Relaxed structures: Cu6Sn5 with Pt on 2 of 12 Cu sites and Pb on 2 of 10 Sn sites

The cell and atoms relaxed within their starting symmetry. The learned potential PET-MAD chose the sites of any additives.

The crystal (Cu10Pb2Pt2Sn8), relaxed in r2SCAN:
{"group": "P-1", "cell": {"a": 6.7, "b": 6.714, "c": 9.923, "alpha": 83.08, "beta": 82.09, "gamma": 66.4}, "sites": [["Cu", "1a", 0, 0, 0], ["Cu", "1b", 0, 0, 0.5], ["Cu", "2i", 0.1574, 0.8368, 0.7523], ["Cu", "2i", 0.2075, 0.1658, 0.1162], ["Cu", "2i", 0.3876, 0.4318, 0.6983], ["Cu", "2i", 0.4251, 0.3587, 0.2136], ["Pb", "2i", 0.2324, 0.5466, 0.9745], ["Pt", "2i", 0.1917, 0.2026, 0.606], ["Sn", "2i", 0.0531, 0.3662, 0.3551], ["Sn", "2i", 0.1959, 0.7913, 0.2524], ["Sn", "2i", 0.3624, 0.0597, 0.8554], ["Sn", "2i", 0.4377, 0.7752, 0.5289]]}
